Relaxed surfaces of Nd2AlAs4Ge2 (C2/m)

Miller indices refer to the conventional cell with roughly a = 8.3 Å, b = 8.7 Å, c = 11.6 Å, beta = 100.8°. A slab's termination, or an adsorbate's site, needn't be the most stable one. Unless it was free, the lattice is the bulk crystal's, which may come from another functional.

A (001) slab with H added as an adsorbate (2 Al, 8 As, 4 Ge, 1 H and 4 Nd atoms), relaxed in RPBE with the first 11 atoms held:
19
Lattice="5.8749 0 0 -0.2525 5.8695 0 0 0 24.178" pbc="T T F"
As 0.897 0.936 6.453
As 3.498 0.915 6.472
As 0.764 3.535 6.472
As 3.364 3.512 6.505
Al 4.951 5.168 7.52
Nd 5.079 2.218 9.015
Nd 1.997 5.169 9.015
Ge 2.147 2.242 9.995
Ge 4.914 5.13 10.12
Ge 0.743 0.775 11.558
Ge 3.509 3.663 11.683
Nd 3.672 0.763 12.671
Nd 0.55 3.674 12.673
Al 0.698 0.743 14.127
As 2.325 4.829 14.922
As 2.372 2.217 15.23
As 4.963 2.299 15.253
As 4.929 4.891 15.258
H 1.939 5.188 16.351

A (001) slab with H added as an adsorbate (2 Al, 8 As, 4 Ge, 1 H and 4 Nd atoms), relaxed in RPBE with the first 11 atoms held:
19
Lattice="5.8749 0 0 -0.2525 5.8695 0 0 0 24.178" pbc="T T F"
As 0.897 0.936 6.453
As 3.498 0.915 6.472
As 0.764 3.535 6.472
As 3.364 3.512 6.505
Al 4.951 5.168 7.52
Nd 5.079 2.218 9.015
Nd 1.997 5.169 9.015
Ge 2.147 2.242 9.995
Ge 4.914 5.13 10.12
Ge 0.743 0.775 11.558
Ge 3.509 3.663 11.683
Nd 3.656 0.751 12.66
Nd 0.593 3.685 12.66
H 4.473 4.67 13.626
Al 0.764 0.798 14.176
As 4.898 2.282 15.227
As 2.31 2.412 15.239
As 2.07 4.992 15.227
As 4.757 4.966 15.232

A (001) slab (2 Al, 8 As, 4 Ge and 4 Nd atoms), relaxed in RPBE with the first 11 atoms held:
18
Lattice="5.8749 0 0 -0.2525 5.8695 0 0 0 24.178" pbc="T T F"
As 0.897 0.936 6.453
As 3.498 0.915 6.472
As 0.764 3.535 6.472
As 3.364 3.512 6.505
Al 4.951 5.168 7.52
Nd 5.079 2.218 9.015
Nd 1.997 5.169 9.015
Ge 2.147 2.242 9.995
Ge 4.914 5.13 10.12
Ge 0.743 0.775 11.558
Ge 3.509 3.663 11.683
Nd 3.666 0.731 12.665
Nd 0.577 3.684 12.665
Al 0.705 0.74 14.16
As 2.302 2.39 15.187
As 4.888 2.368 15.19
As 2.166 4.977 15.172
As 4.76 4.955 15.216
